Relaxed structures from a DFT study of an ordered alloy with C on 1 of 8 As sites in GaAs (F-43m); neutral Ga8As7C cell of symmetry F-43m, in tension along [111]

They can include metastable forms, forms that only their symmetry keeps from distorting, and reference structures, such as a clean host or a free molecule. Many lattices were held, and may come from another functional.

The crystal with its guest (Ga8As7C), relaxed in r2SCAN with the lattice free:
{"group": "F-43m", "cell": {"a": 11.06}, "sites": [["As", "4d", 0.25, 0.25, 0.75], ["As", "24f", 0, 0, 0.2455], ["C", "4c", 0.25, 0.25, 0.25], ["Ga", "16e", 0.1228, 0.1228, 0.6228], ["Ga", "16e", 0.1422, 0.1422, 0.1422]]}

The crystal with its guest (Ga8As7C), relaxed in r2SCAN with its tensile strain held at 1% and its other strains free:
{"group": "R3m", "cell": {"a": 7.804, "c": 19.348}, "sites": [["As", "3a", 0, 0, 0.3753], ["As", "9b", 0.0058, 0.5029, 0.874], ["As", "9b", 0.1698, 0.3397, 0.7101], ["C", "3a", 0, 0, 0.8749], ["Ga", "3a", 0, 0, 0.5016], ["Ga", "3a", 0, 0, 0.9822], ["Ga", "9b", 0.0455, 0.5228, 0.5056], ["Ga", "9b", 0.1697, 0.3394, 0.3322]]}

The crystal with its guest (Ga8As7C), relaxed in r2SCAN with its tensile strain held at 2.5% and its other strains free:
{"group": "R3m", "cell": {"a": 7.778, "c": 19.636}, "sites": [["As", "3a", 0, 0, 0.3757], ["As", "9b", 0.0052, 0.5026, 0.8748], ["As", "9b", 0.1702, 0.3403, 0.7105], ["C", "3a", 0, 0, 0.8747], ["Ga", "3a", 0, 0, 0.5008], ["Ga", "3a", 0, 0, 0.9811], ["Ga", "9b", 0.0447, 0.5223, 0.5055], ["Ga", "9b", 0.17, 0.3399, 0.3318]]}

The crystal with its guest (Ga8As7C), relaxed in r2SCAN with its tensile strain held at 5% and its other strains free:
{"group": "R3m", "cell": {"a": 7.74, "c": 20.115}, "sites": [["As", "3a", 0, 0, 0.3766], ["As", "9b", 0.0046, 0.5023, 0.876], ["As", "9b", 0.1708, 0.3415, 0.7108], ["C", "3a", 0, 0, 0.8743], ["Ga", "3a", 0, 0, 0.5001], ["Ga", "3a", 0, 0, 0.9793], ["Ga", "9b", 0.0434, 0.5217, 0.5053], ["Ga", "9b", 0.17, 0.3401, 0.3312]]}

The crystal with its guest (Ga8As7C), relaxed in r2SCAN with its tensile strain held at 7.5% and its other strains free:
{"group": "R3m", "cell": {"a": 7.711, "c": 20.593}, "sites": [["As", "3a", 0, 0, 0.3767], ["As", "9b", 0.0037, 0.5018, 0.8767], ["As", "9b", 0.1712, 0.3424, 0.7109], ["C", "3a", 0, 0, 0.8741], ["Ga", "3a", 0, 0, 0.4992], ["Ga", "3a", 0, 0, 0.9781], ["Ga", "9b", 0.0425, 0.5212, 0.5058], ["Ga", "9b", 0.1702, 0.3405, 0.3306]]}

The crystal with its guest (Ga8As7C), relaxed in r2SCAN with its tensile strain held at 10% and its other strains free:
{"group": "R3m", "cell": {"a": 7.691, "c": 21.072}, "sites": [["As", "3a", 0, 0, 0.6233], ["As", "9b", 0.0101, 0.5051, 0.623], ["As", "9b", 0.1679, 0.3357, 0.4562], ["C", "3a", 0, 0, 0.126], ["Ga", "3a", 0, 0, 0.0228], ["Ga", "3a", 0, 0, 0.5015], ["Ga", "9b", 0.0078, 0.5039, 0.0033], ["Ga", "9b", 0.1875, 0.3751, 0.8263]]}

The crystal with its guest (Ga8As7C), relaxed in r2SCAN with its tensile strain held at 15% and its other strains free:
{"group": "R3m", "cell": {"a": 7.669, "c": 22.03}, "sites": [["As", "3a", 0, 0, 0.3744], ["As", "9b", 0.1681, 0.3361, 0.2107], ["As", "9b", 0.1735, 0.347, 0.7067], ["C", "3a", 0, 0, 0.8754], ["Ga", "3a", 0, 0, 0.4959], ["Ga", "3a", 0, 0, 0.9759], ["Ga", "9b", 0.0409, 0.5205, 0.5138], ["Ga", "9b", 0.1719, 0.3439, 0.3282]]}

The crystal with its guest (Ga8As7C), relaxed in r2SCAN with its tensile strain held at 14.37% and its other strains free:
{"group": "R3m", "cell": {"a": 7.67, "c": 21.91}, "sites": [["As", "3a", 0, 0, 0.3745], ["As", "9b", 0.1678, 0.3356, 0.2107], ["As", "9b", 0.1733, 0.3466, 0.7075], ["C", "3a", 0, 0, 0.8752], ["Ga", "3a", 0, 0, 0.4959], ["Ga", "3a", 0, 0, 0.976], ["Ga", "9b", 0.0409, 0.5205, 0.5128], ["Ga", "9b", 0.1719, 0.3437, 0.3285]]}

The crystal with its guest (Ga8As7C), relaxed in r2SCAN with its tensile strain held at 13.75% and its other strains free:
{"group": "R3m", "cell": {"a": 7.671, "c": 21.791}, "sites": [["As", "3a", 0, 0, 0.6249], ["As", "9b", 0.0012, 0.5006, 0.1226], ["As", "9b", 0.0128, 0.5064, 0.6253], ["C", "3a", 0, 0, 0.1252], ["Ga", "3a", 0, 0, 0.024], ["Ga", "3a", 0, 0, 0.5034], ["Ga", "9b", 0.0097, 0.5049, 0.0045], ["Ga", "9b", 0.1871, 0.3743, 0.8219]]}

The crystal with its guest (Ga8As7C), relaxed in r2SCAN with its tensile strain held at 12.5% and its other strains free:
{"group": "R3m", "cell": {"a": 7.675, "c": 21.551}, "sites": [["As", "3a", 0, 0, 0.6242], ["As", "9b", 0.0118, 0.5059, 0.6242], ["As", "9b", 0.1668, 0.3336, 0.456], ["C", "3a", 0, 0, 0.1256], ["Ga", "3a", 0, 0, 0.0236], ["Ga", "3a", 0, 0, 0.5027], ["Ga", "9b", 0.009, 0.5045, 0.0041], ["Ga", "9b", 0.1873, 0.3745, 0.8237]]}

The crystal with its guest (Ga8As7C), relaxed in r2SCAN with its tensile strain held at 13.13% and its other strains free:
{"group": "R3m", "cell": {"a": 7.673, "c": 21.672}, "sites": [["As", "3a", 0, 0, 0.6243], ["As", "9b", 0.0002, 0.5001, 0.1226], ["As", "9b", 0.0123, 0.5061, 0.6247], ["C", "3a", 0, 0, 0.1256], ["Ga", "3a", 0, 0, 0.0237], ["Ga", "3a", 0, 0, 0.5028], ["Ga", "9b", 0.0092, 0.5046, 0.0042], ["Ga", "9b", 0.1872, 0.3745, 0.823]]}

The crystal with its guest (Ga8As7C), relaxed in PBEsol with the lattice free:
{"group": "F-43m", "cell": {"a": 11.036}, "sites": [["As", "4a", 0, 0, 0], ["As", "24g", 0.0053, 0.25, 0.75], ["C", "4b", 0, 0, 0.5], ["Ga", "16e", 0.1074, 0.1074, 0.6074], ["Ga", "16e", 0.1274, 0.1274, 0.1274]]}

The crystal with its guest (Ga8As7C), relaxed in PBEsol with its tensile strain held at 1% and its other strains free:
{"group": "R3m", "cell": {"a": 7.784, "c": 19.306}, "sites": [["As", "3a", 0, 0, 0.6245], ["As", "9b", 0.0075, 0.5037, 0.623], ["As", "9b", 0.1701, 0.3402, 0.4595], ["C", "3a", 0, 0, 0.1252], ["Ga", "3a", 0, 0, 0.0183], ["Ga", "3a", 0, 0, 0.4981], ["Ga", "9b", 0.0065, 0.5032, 0.0011], ["Ga", "9b", 0.1898, 0.3797, 0.8277]]}

The crystal with its guest (Ga8As7C), relaxed in PBEsol with its tensile strain held at 2.5% and its other strains free:
{"group": "R3m", "cell": {"a": 7.757, "c": 19.593}, "sites": [["As", "3a", 0, 0, 0.3758], ["As", "9b", 0.0062, 0.5031, 0.8747], ["As", "9b", 0.1708, 0.3416, 0.7108], ["C", "3a", 0, 0, 0.8746], ["Ga", "3a", 0, 0, 0.5009], ["Ga", "3a", 0, 0, 0.9806], ["Ga", "9b", 0.0454, 0.5227, 0.5055], ["Ga", "9b", 0.1702, 0.3404, 0.3318]]}

The crystal with its guest (Ga8As7C), relaxed in PBEsol with its tensile strain held at 5% and its other strains free:
{"group": "R3m", "cell": {"a": 7.716, "c": 20.071}, "sites": [["As", "3a", 0, 0, 0.6236], ["As", "9b", 0.0099, 0.5049, 0.6221], ["As", "9b", 0.1692, 0.3385, 0.4575], ["C", "3a", 0, 0, 0.1258], ["Ga", "3a", 0, 0, 0.0213], ["Ga", "3a", 0, 0, 0.5003], ["Ga", "9b", 0.008, 0.504, 0.0022], ["Ga", "9b", 0.1887, 0.3774, 0.8279]]}

The crystal with its guest (Ga8As7C), relaxed in PBEsol with its tensile strain held at 7.5% and its other strains free:
{"group": "R3m", "cell": {"a": 7.684, "c": 20.549}, "sites": [["As", "3a", 0, 0, 0.623], ["As", "9b", 0.0114, 0.5057, 0.622], ["As", "9b", 0.1687, 0.3375, 0.4565], ["C", "3a", 0, 0, 0.1263], ["Ga", "3a", 0, 0, 0.0229], ["Ga", "3a", 0, 0, 0.501], ["Ga", "9b", 0.0085, 0.5042, 0.0026], ["Ga", "9b", 0.1881, 0.3762, 0.8278]]}

The crystal with its guest (Ga8As7C), relaxed in PBEsol with its tensile strain held at 10% and its other strains free:
{"group": "R3m", "cell": {"a": 7.659, "c": 21.026}, "sites": [["As", "3a", 0, 0, 0.6231], ["As", "9b", 0.0126, 0.5063, 0.6224], ["As", "9b", 0.1681, 0.3363, 0.456], ["C", "3a", 0, 0, 0.1264], ["Ga", "3a", 0, 0, 0.0239], ["Ga", "3a", 0, 0, 0.5018], ["Ga", "9b", 0.0089, 0.5045, 0.0031], ["Ga", "9b", 0.1876, 0.3752, 0.8268]]}

The crystal with its guest (Ga8As7C), relaxed in PBEsol with its tensile strain held at 12.5% and its other strains free:
{"group": "R3m", "cell": {"a": 7.646, "c": 21.504}, "sites": [["As", "3a", 0, 0, 0.3763], ["As", "9b", 0.0011, 0.5006, 0.8777], ["As", "9b", 0.1737, 0.3474, 0.7101], ["C", "3a", 0, 0, 0.8737], ["Ga", "3a", 0, 0, 0.4973], ["Ga", "3a", 0, 0, 0.9752], ["Ga", "9b", 0.0413, 0.5207, 0.5083], ["Ga", "9b", 0.1715, 0.3431, 0.3297]]}

The crystal with its guest (Ga8As7C), relaxed in PBEsol with its tensile strain held at 15% and its other strains free:
{"group": "R3m", "cell": {"a": 7.637, "c": 21.982}, "sites": [["As", "3a", 0, 0, 0.3745], ["As", "9b", 0.1683, 0.3366, 0.2111], ["As", "9b", 0.1752, 0.3503, 0.7078], ["C", "3a", 0, 0, 0.8749], ["Ga", "3a", 0, 0, 0.495], ["Ga", "3a", 0, 0, 0.9743], ["Ga", "9b", 0.0406, 0.5203, 0.5129], ["Ga", "9b", 0.1727, 0.3455, 0.3286]]}

The crystal with its guest (Ga8As7C), relaxed in PBEsol with its tensile strain held at 17.5% and its other strains free:
{"group": "R3m", "cell": {"a": 7.636, "c": 22.46}, "sites": [["As", "3a", 0, 0, 0.6285], ["As", "9b", 0.0094, 0.5047, 0.1223], ["As", "9b", 0.02, 0.51, 0.6288], ["C", "3a", 0, 0, 0.1229], ["Ga", "3a", 0, 0, 0.0265], ["Ga", "3a", 0, 0, 0.5088], ["Ga", "9b", 0.0155, 0.5077, 0.006], ["Ga", "9b", 0.1867, 0.3734, 0.814]]}

The crystal with its guest (Ga8As7C), relaxed in PBEsol with its tensile strain held at 13.45% and its other strains free:
{"group": "R3m", "cell": {"a": 7.641, "c": 21.686}, "sites": [["As", "3a", 0, 0, 0.3757], ["As", "9b", 0.1669, 0.3338, 0.2111], ["As", "9b", 0.1743, 0.3486, 0.7094], ["C", "3a", 0, 0, 0.8741], ["Ga", "3a", 0, 0, 0.4964], ["Ga", "3a", 0, 0, 0.9747], ["Ga", "9b", 0.041, 0.5205, 0.5099], ["Ga", "9b", 0.172, 0.3439, 0.3293]]}

The crystal with its guest (Ga8As7C), relaxed in PBEsol with its tensile strain held at 12.98% and its other strains free:
{"group": "R3m", "cell": {"a": 7.642, "c": 21.596}, "sites": [["As", "3a", 0, 0, 0.3761], ["As", "9b", 0.0003, 0.5002, 0.8777], ["As", "9b", 0.1741, 0.3481, 0.7097], ["C", "3a", 0, 0, 0.8739], ["Ga", "3a", 0, 0, 0.4969], ["Ga", "3a", 0, 0, 0.975], ["Ga", "9b", 0.0411, 0.5206, 0.5092], ["Ga", "9b", 0.1718, 0.3435, 0.3295]]}

The crystal with its guest (Ga8As7C), relaxed in RPBE with the lattice free:
{"group": "F-43m", "cell": {"a": 11.311}, "sites": [["As", "4b", 0, 0, 0.5], ["As", "24g", 0.0043, 0.25, 0.75], ["C", "4a", 0, 0, 0], ["Ga", "16e", 0.1074, 0.1074, 0.8926], ["Ga", "16e", 0.1273, 0.1273, 0.3727]]}

The crystal with its guest (Ga8As7C), relaxed in RPBE with its tensile strain held at 1% and its other strains free:
{"group": "R3m", "cell": {"a": 7.982, "c": 19.788}, "sites": [["As", "3a", 0, 0, 0.6246], ["As", "9b", 0.0062, 0.5031, 0.6233], ["As", "9b", 0.1695, 0.339, 0.4593], ["C", "3a", 0, 0, 0.1252], ["Ga", "3a", 0, 0, 0.0182], ["Ga", "3a", 0, 0, 0.4981], ["Ga", "9b", 0.0062, 0.5031, 0.0011], ["Ga", "9b", 0.1899, 0.3797, 0.8276]]}

The crystal with its guest (Ga8As7C), relaxed in RPBE with its tensile strain held at 2.5% and its other strains free:
{"group": "R3m", "cell": {"a": 7.958, "c": 20.082}, "sites": [["As", "3a", 0, 0, 0.3758], ["As", "9b", 0.0051, 0.5025, 0.8748], ["As", "9b", 0.1701, 0.3401, 0.7103], ["C", "3a", 0, 0, 0.8746], ["Ga", "3a", 0, 0, 0.5011], ["Ga", "3a", 0, 0, 0.9808], ["Ga", "9b", 0.0456, 0.5228, 0.5056], ["Ga", "9b", 0.17, 0.34, 0.3318]]}

The crystal with its guest (Ga8As7C), relaxed in RPBE with its tensile strain held at 5% and its other strains free:
{"group": "R3m", "cell": {"a": 7.922, "c": 20.572}, "sites": [["As", "3a", 0, 0, 0.6236], ["As", "9b", 0.0081, 0.504, 0.6228], ["As", "9b", 0.1688, 0.3376, 0.4575], ["C", "3a", 0, 0, 0.1258], ["Ga", "3a", 0, 0, 0.021], ["Ga", "3a", 0, 0, 0.4999], ["Ga", "9b", 0.0072, 0.5036, 0.0021], ["Ga", "9b", 0.1888, 0.3776, 0.8276]]}

The crystal with its guest (Ga8As7C), relaxed in RPBE with its tensile strain held at 7.5% and its other strains free:
{"group": "R3m", "cell": {"a": 7.893, "c": 21.061}, "sites": [["As", "3a", 0, 0, 0.6233], ["As", "9b", 0.0093, 0.5046, 0.6229], ["As", "9b", 0.1684, 0.3368, 0.4567], ["C", "3a", 0, 0, 0.1261], ["Ga", "3a", 0, 0, 0.0223], ["Ga", "3a", 0, 0, 0.5005], ["Ga", "9b", 0.0076, 0.5038, 0.0027], ["Ga", "9b", 0.1883, 0.3767, 0.827]]}

The crystal with its guest (Ga8As7C), relaxed in RPBE with its tensile strain held at 10% and its other strains free:
{"group": "R3m", "cell": {"a": 7.874, "c": 21.551}, "sites": [["As", "3a", 0, 0, 0.6236], ["As", "9b", 0.0104, 0.5052, 0.6234], ["As", "9b", 0.1677, 0.3355, 0.4563], ["C", "3a", 0, 0, 0.1262], ["Ga", "3a", 0, 0, 0.0231], ["Ga", "3a", 0, 0, 0.5013], ["Ga", "9b", 0.0083, 0.5042, 0.0033], ["Ga", "9b", 0.188, 0.3759, 0.8256]]}

The crystal with its guest (Ga8As7C), relaxed in RPBE with its tensile strain held at 15% and its other strains free:
{"group": "R3m", "cell": {"a": 7.849, "c": 22.531}, "sites": [["As", "3a", 0, 0, 0.627], ["As", "9b", 0.0052, 0.5026, 0.1229], ["As", "9b", 0.0159, 0.508, 0.6279], ["C", "3a", 0, 0, 0.1239], ["Ga", "3a", 0, 0, 0.0248], ["Ga", "3a", 0, 0, 0.5056], ["Ga", "9b", 0.013, 0.5065, 0.0053], ["Ga", "9b", 0.1875, 0.3749, 0.8167]]}

The crystal with its guest (Ga8As7C), relaxed in RPBE with its tensile strain held at 13.75% and its other strains free:
{"group": "R3m", "cell": {"a": 7.853, "c": 22.286}, "sites": [["As", "3a", 0, 0, 0.6257], ["As", "9b", 0.0026, 0.5013, 0.1228], ["As", "9b", 0.0142, 0.5071, 0.6263], ["C", "3a", 0, 0, 0.1251], ["Ga", "3a", 0, 0, 0.0243], ["Ga", "3a", 0, 0, 0.5039], ["Ga", "9b", 0.0114, 0.5057, 0.0045], ["Ga", "9b", 0.1875, 0.3751, 0.82]]}

The crystal with its guest (Ga8As7C), relaxed in RPBE with its tensile strain held at 12.5% and its other strains free:
{"group": "R3m", "cell": {"a": 7.858, "c": 22.041}, "sites": [["As", "3a", 0, 0, 0.6248], ["As", "9b", 0.0008, 0.5004, 0.1228], ["As", "9b", 0.0128, 0.5064, 0.6251], ["C", "3a", 0, 0, 0.1255], ["Ga", "3a", 0, 0, 0.0241], ["Ga", "3a", 0, 0, 0.5029], ["Ga", "9b", 0.0101, 0.5051, 0.0041], ["Ga", "9b", 0.1876, 0.3752, 0.8222]]}
